Relaxed structures: SnSe2 on Cu2WS4

In the stack, the two sheets are strained by up to about 3% to share a cell.

The stack (Cu10S20Se24Sn12W5), relaxed in r2SCAN+rVV10:
71
Lattice="7.6342 0 0 -3.8171 19.4639 0 0 0 23.0934" pbc="T T F"
S -0.001 1.834 7.009
S 3.818 2.055 7.01
S 3.816 5.726 7.009
S 0.001 5.944 7.005
S 0 9.625 7.002
S 3.818 9.845 7.007
S 3.817 13.516 7.01
S 0.001 13.737 7.01
S -0.001 17.409 7.007
S 3.818 17.628 7.005
Cu 1.906 1.948 8.309
Cu 5.726 1.946 8.309
W 3.819 3.89 8.283
Cu 1.908 5.839 8.303
Cu 5.722 5.84 8.301
W -0.003 7.785 8.269
Cu -1.91 9.734 8.299
Cu 1.909 9.734 8.299
W 3.82 11.68 8.283
Cu -1.906 13.623 8.305
Cu 1.91 13.624 8.307
W -0.001 15.575 8.282
Cu -1.909 17.517 8.304
Cu 1.91 17.515 8.303
W 3.816 19.461 8.282
S 1.998 3.892 9.577
S 5.641 3.891 9.574
S 1.82 7.786 9.556
S 5.804 7.785 9.551
S -1.992 11.68 9.575
S 1.999 11.678 9.577
S -1.825 15.578 9.57
S 1.823 15.577 9.571
S -1.994 19.459 9.57
S 1.99 19.457 9.569
Se 2.222 1.257 12.92
Se 6.039 1.257 12.92
Se 0.305 4.497 12.915
Se 4.122 4.496 12.917
Se 2.227 7.735 12.937
Se 6.039 7.735 12.937
Se 0.307 10.979 12.916
Se 4.124 10.976 12.917
Se -1.598 14.216 12.921
Se 2.222 14.217 12.921
Se 0.308 17.47 12.91
Se 4.126 17.47 12.909
Sn 0.312 0.172 14.511
Sn 4.129 0.172 14.512
Sn 2.218 3.417 14.513
Sn 6.033 3.416 14.513
Sn 0.311 6.656 14.52
Sn 4.128 6.656 14.523
Sn -1.598 9.903 14.517
Sn 2.222 9.903 14.517
Sn 0.307 13.143 14.514
Sn 4.125 13.143 14.516
Sn -1.598 16.39 14.508
Sn 2.22 16.39 14.508
Se 0.31 2.335 16.106
Se 4.127 2.335 16.108
Se 2.216 5.577 16.111
Se 6.036 5.577 16.111
Se 0.312 8.824 16.108
Se 4.129 8.825 16.113
Se -1.6 12.067 16.109
Se 2.216 12.067 16.109
Se 0.311 15.313 16.103
Se 4.128 15.313 16.104
Se -1.599 18.553 16.103
Se 2.219 18.554 16.103
